Relaxed structures from a DFT study of interstitial C at the coincidence interface of B20 CoSi(001) with O-terminated α-quartz SiO2(0001)

They can include metastable forms and reference structures, such as a clean host or a free molecule. Learned potentials proposed many of the starting structures, and made any amorphous part.

A periodic cell (CCo81O84Si116), relaxed in r2SCAN with the first 53 atoms held:
282
Lattice="8.7644 0 0 -4.3822 17.5288 0 0.4487 0.4788 22.386" pbc="T T T"
Si 4.961 2.106 0.055
Si 5.24 7.024 0.192
Co 1.742 8.999 0.379
Si 0.798 11.449 0.407
Si 0.875 2.585 0.453
Si -3.545 15.672 0.505
Si 0.904 15.664 0.513
Co 1.72 0.313 0.612
Co 6.08 4.742 0.554
Co 1.71 4.808 0.555
Si 0.775 6.864 0.585
Co 6.117 9.206 0.722
Co 1.696 13.531 0.729
Co 6.09 0.322 0.773
Co -2.66 13.545 0.801
Si -0.496 4.602 1.247
Si 8.269 0.207 1.279
Si -0.508 8.976 1.32
Si 3.877 13.313 1.329
Si 3.868 0.141 1.441
Co 3.057 2.437 1.383
Si 3.843 4.599 1.356
Co -1.408 6.84 1.446
Co 3.075 6.915 1.446
Si 3.875 9.056 1.356
Co -1.292 11.284 1.366
Si -0.504 13.457 1.439
Co 7.423 2.461 1.516
Co 2.893 11.208 1.535
Co -1.381 15.606 1.588
Co 3.031 15.618 1.562
Si 5.923 9.866 20.24
Si 1.779 1.91 20.289
Si 1.935 6.838 20.293
Si 1.665 12.05 20.29
Si -2.712 14.77 20.303
Si 1.408 17.558 20.334
Si 5.902 5.007 20.362
O 5.599 11.293 20.96
O 2.257 5.487 21.055
O 2.32 0.68 21.152
O 5.605 1.396 21.216
O 0.958 2.953 21.24
O -2.026 13.551 21.185
O 5.63 6.295 21.336
O 5.339 15.816 21.296
O 1.158 16.252 21.252
O 1.503 8 21.426
O 6.083 8.739 21.401
O 1.635 10.843 21.438
O 1.351 13.187 21.415
O 6.093 3.86 21.544
Si -2.283 12.115 22.076
Co 0.838 1.568 2.684
Co 5.193 1.593 2.733
Si 1.708 3.799 2.688
Si 6.037 3.794 2.653
Co 0.84 5.943 2.708
Co 5.185 5.954 2.682
Si 1.69 8.2 2.691
Si 6.041 8.173 2.727
Co 0.757 10.286 2.694
Co 5.199 10.338 2.79
Si -2.733 12.512 2.776
Si 1.661 12.566 2.792
Co 0.805 14.726 2.839
Co 5.155 14.71 2.781
Si -2.72 16.946 2.782
Si 1.688 16.943 2.812
Si -1.328 5.95 3.522
Si 3.067 5.977 3.538
Si -1.353 10.354 3.542
Si 3.054 1.59 3.556
Si 7.443 1.59 3.569
Co -0.404 3.725 3.596
Co 3.938 3.715 3.602
Co -0.442 8.096 3.617
Co 3.941 8.117 3.635
Si 3.045 10.354 3.584
Si -1.349 14.732 3.644
Si 3.044 14.732 3.632
Co -0.458 12.479 3.671
Co 3.914 12.477 3.684
Co -0.452 16.876 3.698
Co 3.948 16.888 3.673
Co 1.743 0.278 4.939
Co 6.131 0.263 4.945
Si 5.264 2.401 4.941
Co 1.761 4.636 4.869
Co 6.135 4.628 4.855
Si 0.886 6.778 4.922
Si 5.26 6.764 4.915
Co 1.737 9.03 4.885
Co 6.105 9.021 4.896
Co -2.657 13.404 4.944
Si 0.875 2.401 4.952
Si 0.86 11.162 4.962
Si 5.245 11.168 4.989
Co 1.734 13.402 4.968
Si -3.532 15.559 5.005
Si 0.866 15.566 5.026
Si -0.492 4.595 5.724
Si 3.897 4.582 5.73
Si -0.524 8.976 5.738
Si 3.871 0.217 5.838
Si 8.247 0.223 5.813
Co 3.022 2.434 5.821
Co 7.403 2.452 5.806
Co -1.37 6.817 5.761
Co 3.023 6.827 5.793
Si 3.873 8.975 5.768
Co -1.377 11.214 5.843
Si -0.512 13.359 5.806
Si 3.869 13.352 5.816
Co 2.974 11.222 5.854
Co -1.389 15.634 5.862
Co 2.997 15.622 5.868
Co 0.788 1.539 7.104
Co 5.21 1.53 7.072
Si 1.708 3.743 7.11
Co 0.851 5.906 7.057
Co 5.219 5.904 7.054
Si 1.708 8.123 7.134
Si 6.069 8.14 7.093
Co 0.821 10.234 7.065
Co 5.172 10.281 7.114
Co 0.81 14.681 7.12
Co 5.16 14.698 7.139
Si 6.108 3.728 7.167
Si -2.718 12.531 7.193
Si -2.698 16.936 7.203
Si 1.662 16.951 7.309
Si 1.649 12.472 7.353
Co 3.959 3.747 7.905
Co -0.391 3.785 7.941
Si 3.067 5.945 7.921
Si -1.279 5.988 7.912
Co -0.435 8.082 7.931
Si 3.005 10.282 7.931
Si 2.915 14.632 7.91
Si -1.357 14.666 7.876
Si 7.413 1.547 8.003
Si 3.152 1.61 8.034
Co 3.916 8.065 8.037
Si -1.237 10.407 8.029
Co 3.914 12.487 8.024
Co -0.531 12.569 8.031
Co 3.871 16.857 8.061
Co -0.445 16.852 8.194
Co 6.198 4.716 9.191
Co 6.158 9.033 9.17
Co 1.729 0.333 9.276
Co 1.74 4.645 9.252
Si 5.329 6.792 9.32
Co -2.722 13.327 9.342
Si 0.855 6.796 9.413
Co 1.785 8.902 9.386
Co 0.698 11.083 9.446
Si 5.253 11.094 9.449
Co 1.675 15.883 9.423
Si 0.824 2.444 9.517
Co 5.692 0.767 9.62
Co 1.926 13.29 9.623
Co 4.049 14.926 9.723
C 4.694 16.718 9.817
Co 7.247 2.714 9.86
Si 4.066 4.673 9.909
Co -0.506 14.735 9.929
Si -2.546 15.597 9.852
Si -0.482 9.106 9.986
Co 2.946 11.055 9.978
Co 3.125 2.505 10.085
Co -1.294 6.983 10.129
Si 4.038 9.015 10.144
Si -0.459 4.737 10.167
Co 3.012 6.678 10.212
Si -0.822 12.521 10.386
Si -0.725 17.702 10.446
Si 4.081 12.876 10.61
Si 3.088 17.242 10.561
Si 1.7 14.699 11.29
Si 5.759 2.148 11.393
Si 1.93 5.112 11.404
Si 1.607 9.996 11.411
O 4.06 8.059 11.576
O 0.246 4.953 11.889
O 4.284 2.724 11.964
O 7.149 6.776 11.988
O -1.187 12.136 11.963
O 0.195 14.972 11.989
O -1.03 17.218 12.029
O 3.594 17.541 12.092
O 0.154 9.93 12.225
O 4.332 12.744 12.236
O 2.558 14.66 12.681
O 2.561 4.503 12.77
O 2.516 9.726 12.766
O 6.524 2 12.855
Si -0.664 5.963 12.94
Si -0.423 16.087 13.027
Si 3.636 8.608 13.072
Si -0.529 11.151 13.065
Si 7.803 1.083 13.283
Si 3.678 3.463 13.301
Si 3.688 13.717 13.35
O 0.357 1.97 13.608
O 0.475 6.833 13.682
O 4.881 9.29 13.799
O 0.567 12.01 13.884
O 4.818 14.679 13.942
O 0.688 16.824 13.927
O 7.383 4.974 13.996
O 3.026 7.421 13.98
O -1.438 15.296 13.999
O 4.809 4.287 14.066
O -1.545 10.429 14.061
O 2.938 2.36 14.202
O 3.033 12.812 14.506
O 3.081 17.761 14.607
Si 1.462 2.051 14.804
Si 1.645 7.07 14.765
Si 6.049 9.656 14.84
Si 6.146 4.543 14.941
Si -2.645 14.668 14.879
Si 1.642 12.235 15.071
Si 1.701 17.129 15.149
O -2.374 13.165 15.443
O 1.516 0.618 15.516
O 6.559 8.287 15.539
O 1.869 5.737 15.63
O 6.504 3.171 15.71
O 1.219 8.295 15.722
O 1.981 10.828 15.768
O 1.111 3.215 15.866
O 2.06 15.742 15.876
O 5.847 5.75 15.974
O 5.525 10.685 15.97
O 5.456 0.72 16.138
O 1.046 13.297 16.142
O -2.955 15.581 16.159
Si 6.104 7.194 16.65
Si 5.894 12.13 16.601
Si 1.435 4.578 16.67
Si 1.483 9.583 16.651
Si -3.006 17.087 16.719
Si 5.954 2.115 16.816
Si 1.467 14.661 16.917
O 4.717 7.681 17.324
O 4.539 12.632 17.321
O 0.098 9.99 17.373
O 4.687 2.77 17.548
O 0.082 4.982 17.453
O 4.36 17.25 17.511
O 0.15 15.304 17.576
O 2.667 4.431 17.697
O 2.627 9.269 17.734
O -1.671 11.951 17.683
O -1.709 17.269 17.656
O 7.17 1.841 17.837
O 7.266 7.067 17.769
O 2.613 14.333 18.008
Si 3.822 8.448 18.425
Si -0.634 10.959 18.432
Si -0.542 6.005 18.539
Si 3.786 13.361 18.547
Si -0.672 16.363 18.489
Si 8.162 0.798 18.581
Si 3.76 3.615 18.557
O 0.692 1.561 19.132
O 0.347 17.437 19.13
O 4.741 9.511 19.226
O 0.465 11.844 19.232
O 0.651 6.782 19.284
O 4.905 14.189 19.341
O 4.721 4.664 19.351
O 3.207 7.392 19.46
O -1.434 10.01 19.468
O 3.057 12.26 19.508
O -1.5 15.443 19.514
O 3.045 2.638 19.588
O 7.296 5.179 19.585
O 2.913 17.577 19.723

A periodic cell (CCo81O84Si116), relaxed in r2SCAN with the first 53 atoms held:
282
Lattice="8.7644 0 0 -4.3822 17.5288 0 0.4487 0.4788 22.386" pbc="T T T"
Si 4.961 2.106 0.055
Si 5.24 7.024 0.192
Co 1.742 8.999 0.379
Si 0.798 11.449 0.407
Si 0.875 2.585 0.453
Si -3.545 15.672 0.505
Si 0.904 15.664 0.513
Co 1.72 0.313 0.612
Co 6.08 4.742 0.554
Co 1.71 4.808 0.555
Si 0.775 6.864 0.585
Co 6.117 9.206 0.722
Co 1.696 13.531 0.729
Co 6.09 0.322 0.773
Co -2.66 13.545 0.801
Si -0.496 4.602 1.247
Si 8.269 0.207 1.279
Si -0.508 8.976 1.32
Si 3.877 13.313 1.329
Si 3.868 0.141 1.441
Co 3.057 2.437 1.383
Si 3.843 4.599 1.356
Co -1.408 6.84 1.446
Co 3.075 6.915 1.446
Si 3.875 9.056 1.356
Co -1.292 11.284 1.366
Si -0.504 13.457 1.439
Co 7.423 2.461 1.516
Co 2.893 11.208 1.535
Co -1.381 15.606 1.588
Co 3.031 15.618 1.562
Si 5.923 9.866 20.24
Si 1.779 1.91 20.289
Si 1.935 6.838 20.293
Si 1.665 12.05 20.29
Si -2.712 14.77 20.303
Si 1.408 17.558 20.334
Si 5.902 5.007 20.362
O 5.599 11.293 20.96
O 2.257 5.487 21.055
O 2.32 0.68 21.152
O 5.605 1.396 21.216
O 0.958 2.953 21.24
O -2.026 13.551 21.185
O 5.63 6.295 21.336
O 5.339 15.816 21.296
O 1.158 16.252 21.252
O 1.503 8 21.426
O 6.083 8.739 21.401
O 1.635 10.843 21.438
O 1.351 13.187 21.415
O 6.093 3.86 21.544
Si -2.283 12.115 22.076
Si 6.04 3.797 2.65
Co 0.843 1.568 2.68
Co 5.197 1.592 2.729
Si 1.711 3.803 2.684
Co 0.842 5.946 2.709
Co 5.188 5.955 2.684
Si 1.69 8.202 2.694
Si 6.042 8.175 2.73
Co 0.756 10.286 2.698
Co 5.198 10.338 2.795
Si -2.733 12.512 2.781
Si 1.662 12.565 2.797
Co 0.809 14.723 2.844
Co 5.154 14.708 2.784
Si -2.72 16.942 2.779
Si 1.69 16.939 2.81
Si 3.061 1.588 3.55
Si -1.325 5.953 3.525
Si 3.069 5.981 3.538
Si -1.354 10.355 3.549
Si 7.451 1.588 3.562
Co -0.4 3.731 3.591
Co 3.939 3.719 3.597
Co -0.442 8.097 3.622
Co 3.942 8.119 3.64
Si 3.045 10.357 3.589
Si -1.347 14.728 3.644
Si 3.042 14.732 3.639
Co -0.459 12.48 3.677
Co 3.915 12.482 3.694
Co -0.445 16.87 3.694
Co 3.948 16.88 3.674
Co 1.753 0.271 4.93
Co 6.148 0.26 4.938
Si 0.898 2.407 4.922
Si 5.272 2.401 4.921
Co 1.763 4.638 4.87
Co 6.139 4.629 4.855
Si 0.885 6.781 4.928
Si 5.263 6.766 4.92
Co 1.736 9.031 4.891
Co 6.105 9.021 4.904
Si 0.856 11.163 4.97
Si 5.243 11.172 5
Co -2.66 13.409 4.954
Co 1.733 13.401 4.978
Si -3.532 15.555 5.013
Si 0.876 15.565 5.036
Si -0.483 4.596 5.727
Si 3.902 4.588 5.724
Si -0.527 8.974 5.747
Si 3.878 0.206 5.821
Si 8.262 0.217 5.811
Co 3.041 2.432 5.815
Co 7.418 2.46 5.784
Co -1.371 6.809 5.773
Co 3.028 6.826 5.794
Si 3.873 8.976 5.775
Si -0.509 13.365 5.821
Si 3.864 13.362 5.835
Co -1.384 11.217 5.853
Co 2.971 11.224 5.861
Co -1.38 15.617 5.86
Co 3.004 15.64 5.897
Co 5.231 1.519 7.047
Co 0.814 1.556 7.046
Si 6.106 3.742 7.139
Si 1.719 3.753 7.098
Co 0.852 5.905 7.066
Co 5.234 5.896 7.068
Si 1.709 8.119 7.139
Si 6.072 8.138 7.104
Co 0.816 10.23 7.069
Co 5.167 10.282 7.124
Co 0.818 14.698 7.146
Si -2.73 12.544 7.21
Co 5.145 14.726 7.163
Si -2.68 16.926 7.179
Si 1.643 12.487 7.349
Si 1.703 16.957 7.33
Si 7.362 1.593 7.926
Co 3.969 3.748 7.895
Si 3.075 5.946 7.919
Si -1.281 5.962 7.935
Co -0.437 8.069 7.938
Si 2.999 10.284 7.937
Si -1.369 14.676 7.902
Si 3.207 1.6 8.035
Co -0.391 3.749 7.955
Co 3.926 8.058 8.049
Si -1.242 10.409 8.037
Co 3.894 12.491 8.032
Co -0.541 12.567 8.031
Si 2.938 14.664 7.963
Co -0.453 16.867 8.136
Co 3.974 16.985 8.166
Co 1.706 0.387 9.187
Co 6.217 4.629 9.225
Co 6.155 9.037 9.179
Co 1.775 4.646 9.264
Si 5.347 6.763 9.33
Si 0.86 6.79 9.42
Co 1.781 8.899 9.388
Co 0.689 11.081 9.434
Co -2.734 13.374 9.352
Co 1.677 15.966 9.447
C 8.597 0.906 9.539
Si 0.994 2.513 9.49
Si 5.248 11.111 9.452
Co 5.419 0.815 9.597
Co 1.818 13.297 9.616
Co 3.914 14.944 9.849
Si -2.765 15.691 9.771
Co 7.484 2.477 9.925
Si 4.08 4.669 9.908
Co -0.573 14.953 9.939
Si -0.486 9.093 9.989
Co 2.93 11.065 9.981
Co 3.199 2.497 10.066
Co -1.292 6.96 10.13
Si 4.033 9.024 10.145
Si -0.456 4.696 10.154
Co 3.024 6.676 10.22
Si -0.768 12.639 10.37
Si 3.06 17.327 10.499
Si -0.852 17.481 10.46
Si 4.062 12.889 10.601
Si 5.697 2.139 11.313
Si 1.654 14.699 11.3
Si 1.933 5.134 11.419
Si 1.598 9.994 11.409
O 4.054 8.06 11.574
O 0.243 4.93 11.88
O -1.144 12.21 11.936
O 4.279 2.724 11.98
O 7.149 6.767 11.991
O 0.157 15.01 12.008
O -1.132 17.218 12.097
O 3.613 17.435 12.05
O 0.133 9.962 12.204
O 4.293 12.727 12.23
O 6.605 1.999 12.699
O 2.511 14.637 12.695
O 2.558 4.509 12.78
O 2.485 9.7 12.772
Si -0.662 5.948 12.934
Si -0.541 11.191 13.04
Si 3.624 8.598 13.071
Si -0.471 16.097 13.07
Si 7.827 1.033 13.203
Si 3.672 3.467 13.312
Si 3.662 13.707 13.347
O 0.382 1.915 13.556
O 0.484 6.815 13.67
O 4.861 9.291 13.798
O 0.556 12.015 13.892
O 4.802 14.666 13.931
O 0.645 16.852 13.946
O 7.389 4.958 13.991
O 3.029 7.403 13.98
O -1.587 10.468 14.011
O 4.812 4.286 14.07
O -1.447 15.279 14.053
O 2.937 2.362 14.211
O 3.028 12.802 14.515
O 3.051 17.774 14.55
Si 1.453 2.031 14.783
Si 1.646 7.054 14.763
Si 6.043 9.666 14.819
Si 6.151 4.544 14.941
Si -2.679 14.655 14.894
Si 1.633 12.232 15.077
Si 1.694 17.137 15.14
O 1.51 0.603 15.507
O 6.568 8.297 15.516
O -2.396 13.156 15.453
O 1.864 5.719 15.625
O 6.506 3.171 15.707
O 1.218 8.28 15.718
O 1.08 3.202 15.835
O 1.965 10.821 15.767
O 2.061 15.744 15.856
O 5.858 5.76 15.963
O 5.526 10.674 15.97
O 1.044 13.298 16.147
O 5.48 0.719 16.156
O -3.007 15.568 16.17
Si 6.118 7.206 16.635
Si 1.48 9.57 16.648
Si 5.888 12.115 16.608
Si 1.421 4.554 16.657
Si -3.022 17.08 16.717
Si 5.962 2.122 16.823
Si 1.472 14.667 16.908
O 4.734 7.687 17.321
O 4.535 12.612 17.333
O 0.075 4.969 17.448
O 0.099 9.973 17.379
O 4.688 2.772 17.547
O 4.344 17.268 17.503
O 0.159 15.312 17.573
O -1.718 17.255 17.647
O 2.653 4.401 17.684
O 7.284 7.073 17.75
O 2.632 9.26 17.724
O -1.669 11.939 17.683
O 7.173 1.867 17.854
O 2.623 14.34 17.995
Si 3.828 8.445 18.421
Si -0.631 10.949 18.433
Si -0.54 6.003 18.53
Si 3.786 13.363 18.547
Si -0.673 16.362 18.487
Si 8.159 0.809 18.584
Si 3.757 3.612 18.556
O 0.696 1.561 19.131
O 0.341 17.439 19.132
O 4.74 9.511 19.226
O 0.468 11.838 19.229
O 0.655 6.774 19.278
O 4.906 14.192 19.338
O 4.716 4.664 19.351
O 3.207 7.39 19.456
O -1.432 10.006 19.473
O 3.055 12.268 19.511
O -1.498 15.44 19.512
O 3.049 2.636 19.592
O 7.29 5.186 19.576
O 2.912 17.58 19.722

A periodic cell (CCo81O84Si116), relaxed in r2SCAN with the first 53 atoms held:
282
Lattice="8.7644 0 0 -4.3822 17.5288 0 0.4487 0.4788 22.386" pbc="T T T"
Si 4.961 2.106 0.055
Si 5.24 7.024 0.192
Co 1.742 8.999 0.379
Si 0.798 11.449 0.407
Si 0.875 2.585 0.453
Si -3.545 15.672 0.505
Si 0.904 15.664 0.513
Co 1.72 0.313 0.612
Co 6.08 4.742 0.554
Co 1.71 4.808 0.555
Si 0.775 6.864 0.585
Co 6.117 9.206 0.722
Co 1.696 13.531 0.729
Co 6.09 0.322 0.773
Co -2.66 13.545 0.801
Si -0.496 4.602 1.247
Si 8.269 0.207 1.279
Si -0.508 8.976 1.32
Si 3.877 13.313 1.329
Si 3.868 0.141 1.441
Co 3.057 2.437 1.383
Si 3.843 4.599 1.356
Co -1.408 6.84 1.446
Co 3.075 6.915 1.446
Si 3.875 9.056 1.356
Co -1.292 11.284 1.366
Si -0.504 13.457 1.439
Co 7.423 2.461 1.516
Co 2.893 11.208 1.535
Co -1.381 15.606 1.588
Co 3.031 15.618 1.562
Si 5.923 9.866 20.24
Si 1.779 1.91 20.289
Si 1.935 6.838 20.293
Si 1.665 12.05 20.29
Si -2.712 14.77 20.303
Si 1.408 17.558 20.334
Si 5.902 5.007 20.362
O 5.599 11.293 20.96
O 2.257 5.487 21.055
O 2.32 0.68 21.152
O 5.605 1.396 21.216
O 0.958 2.953 21.24
O -2.026 13.551 21.185
O 5.63 6.295 21.336
O 5.339 15.816 21.296
O 1.158 16.252 21.252
O 1.503 8 21.426
O 6.083 8.739 21.401
O 1.635 10.843 21.438
O 1.351 13.187 21.415
O 6.093 3.86 21.544
Si -2.283 12.115 22.076
Si 6.035 3.797 2.646
Co 0.839 1.567 2.683
Co 5.19 1.594 2.726
Si 1.706 3.802 2.686
Co 0.839 5.947 2.709
Co 5.181 5.959 2.68
Si 1.687 8.203 2.692
Si 6.038 8.178 2.729
Co 0.753 10.289 2.698
Co 5.194 10.342 2.794
Si -2.734 12.516 2.782
Si 1.66 12.566 2.796
Co 0.804 14.725 2.843
Co 5.153 14.711 2.785
Si -2.722 16.944 2.783
Si 1.688 16.94 2.809
Si -1.329 5.957 3.521
Si 3.063 5.981 3.539
Si -1.358 10.36 3.548
Si 3.05 1.589 3.552
Si 7.448 1.587 3.562
Co -0.406 3.729 3.59
Co 3.933 3.719 3.596
Co -0.446 8.102 3.619
Co 3.935 8.124 3.637
Si 3.041 10.361 3.589
Si -1.352 14.735 3.649
Si 3.041 14.734 3.637
Co -0.462 12.486 3.678
Co 3.912 12.486 3.694
Co -0.45 16.874 3.694
Co 3.946 16.883 3.676
Co 6.126 4.638 4.842
Co 1.737 0.276 4.937
Co 6.146 0.262 4.932
Si 0.872 2.401 4.942
Si 5.264 2.401 4.913
Co 1.751 4.637 4.871
Si 0.876 6.783 4.926
Si 5.25 6.775 4.914
Co 1.729 9.036 4.889
Co 6.096 9.027 4.9
Si 0.851 11.169 4.97
Si 5.238 11.179 4.999
Co -2.663 13.415 4.955
Co 1.73 13.405 4.975
Si -3.534 15.564 5.021
Si 0.868 15.568 5.034
Si -0.493 4.6 5.716
Si 3.885 4.588 5.725
Si -0.534 8.983 5.743
Si 3.863 0.216 5.811
Si 8.258 0.212 5.829
Co 3.015 2.448 5.814
Co 7.406 2.447 5.786
Co -1.378 6.82 5.761
Co 3.01 6.831 5.793
Si 3.863 8.982 5.774
Co -1.388 11.225 5.85
Si -0.514 13.374 5.819
Si 3.862 13.368 5.838
Co 2.966 11.231 5.859
Co -1.393 15.64 5.874
Co 3 15.629 5.883
Co 5.213 1.518 7.023
Co 5.198 5.914 7.046
Co 0.781 1.546 7.112
Si 1.683 3.737 7.118
Si 6.113 3.775 7.072
Co 0.844 5.903 7.065
Si 1.694 8.127 7.138
Si 6.057 8.148 7.095
Co 0.809 10.242 7.069
Co 5.158 10.293 7.122
Co 0.817 14.704 7.139
Si -2.73 12.554 7.213
Co 5.149 14.73 7.17
Si -2.72 16.936 7.24
Si 1.645 12.5 7.35
Si 1.707 16.973 7.296
Co 4.003 3.691 7.932
Co -0.446 3.752 7.935
Si 3.043 5.941 7.919
Si -1.289 5.974 7.91
Co -0.451 8.079 7.93
Si 2.99 10.296 7.937
Si -1.354 14.69 7.906
Si 3.122 1.577 7.982
Si 7.4 1.562 7.982
Co 3.901 8.066 8.048
Si -1.249 10.42 8.035
Co 3.894 12.499 8.031
Co -0.54 12.574 8.028
Si 2.94 14.698 7.968
Co -0.428 16.89 8.129
Co 3.905 16.942 8.177
Co 6.13 4.691 9.187
Co 6.141 9.052 9.174
Co 1.745 0.436 9.251
Co 1.738 4.599 9.281
Si 5.324 6.807 9.31
Si 0.833 6.78 9.409
Co 1.764 8.909 9.387
Co 0.684 11.101 9.439
Co -2.722 13.41 9.35
Co 1.701 16.081 9.442
C 5.211 2.974 9.494
Si 5.245 11.133 9.451
Co 5.335 0.992 9.584
Si 0.731 2.436 9.575
Co 1.832 13.355 9.589
Si -2.748 15.743 9.726
Co 7.112 2.661 9.946
Si 4.023 4.74 9.936
Co -0.522 15.009 9.937
Co 3.923 14.994 9.853
Co 3.418 2.553 10.043
Si -0.497 9.092 9.983
Co 2.923 11.088 9.976
Co -1.311 6.956 10.113
Si 4.015 9.044 10.142
Si -0.503 4.668 10.169
Co 2.972 6.685 10.229
Si 3.155 17.731 10.216
Si -0.77 12.662 10.366
Si -0.832 17.398 10.474
Si 4.054 12.929 10.581
Si 1.693 14.786 11.273
Si 1.892 5.103 11.426
Si 1.573 10.011 11.404
Si 5.761 2.032 11.543
O 4.027 8.072 11.568
O 3.785 17.646 11.766
O 0.218 4.945 11.901
O -1.148 12.237 11.932
O 7.125 6.777 11.977
O 0.184 14.98 12.013
O 4.309 2.675 12.062
O -1.075 17.205 12.126
O 0.115 9.977 12.208
O 4.263 12.735 12.21
O 2.572 14.726 12.659
O 2.549 4.476 12.773
O 2.471 9.722 12.762
Si -0.692 5.968 12.933
O 6.509 1.748 12.967
Si -0.566 11.206 13.038
Si 3.595 8.606 13.067
Si -0.436 16.061 13.088
Si 7.913 0.919 13.156
Si 3.66 3.454 13.349
Si 3.66 13.732 13.329
O 0.372 1.893 13.587
O 0.439 6.835 13.692
O 4.83 9.28 13.816
O 0.518 12.019 13.914
O 4.83 14.642 13.924
O 7.349 4.973 13.976
O 2.99 7.404 13.959
O -1.634 10.485 13.985
O 0.693 16.777 13.972
O 4.785 4.285 14.116
O -1.427 15.255 14.063
O 2.923 2.362 14.259
O 3.231 17.433 14.376
O 2.984 12.84 14.484
Si 1.438 2.027 14.814
Si 1.621 7.056 14.766
Si 6.022 9.675 14.818
Si -2.665 14.642 14.901
Si 6.137 4.568 14.957
Si 1.619 12.23 15.076
Si 1.828 17.044 15.084
O 1.503 0.602 15.536
O 6.574 8.32 15.519
O -2.385 13.147 15.469
O 1.85 5.715 15.617
O 6.539 3.228 15.749
O 1.216 8.278 15.735
O 1.983 10.812 15.742
O 1.047 3.203 15.85
O 2.111 15.677 15.88
O 5.706 0.716 16.048
O 5.843 5.793 15.963
O 5.51 10.678 15.975
O 1.041 13.263 16.184
O -3.006 15.559 16.171
Si 6.121 7.231 16.639
Si 1.483 9.58 16.645
Si 5.877 12.115 16.62
Si 1.429 4.551 16.66
Si -3.026 17.066 16.729
Si 6.019 2.116 16.806
Si 1.471 14.639 16.933
O 4.739 7.714 17.325
O 4.519 12.621 17.329
O 0.1 10 17.365
O 4.693 2.679 17.525
O 0.102 4.973 17.476
O 4.337 17.252 17.512
O 2.695 4.371 17.643
O 0.155 15.31 17.564
O 7.291 7.079 17.747
O 2.626 9.275 17.733
O -1.691 11.938 17.705
O -1.721 17.245 17.655
O 7.197 1.884 17.879
O 2.596 14.322 18.049
Si 3.823 8.456 18.426
Si -0.634 10.954 18.436
Si 3.784 3.567 18.527
Si -0.535 6.013 18.537
Si -0.67 16.355 18.489
Si 8.165 0.802 18.594
Si 3.782 13.354 18.562
O 0.707 1.547 19.131
O 0.349 17.433 19.125
O 4.732 9.519 19.235
O 0.464 11.842 19.233
O 4.749 4.621 19.322
O 0.654 6.793 19.284
O 4.908 14.186 19.34
O 3.208 7.388 19.452
O -1.43 9.998 19.471
O 3.065 12.248 19.524
O -1.492 15.434 19.517
O 3.048 2.63 19.581
O 7.295 5.203 19.587
O 2.914 17.577 19.731
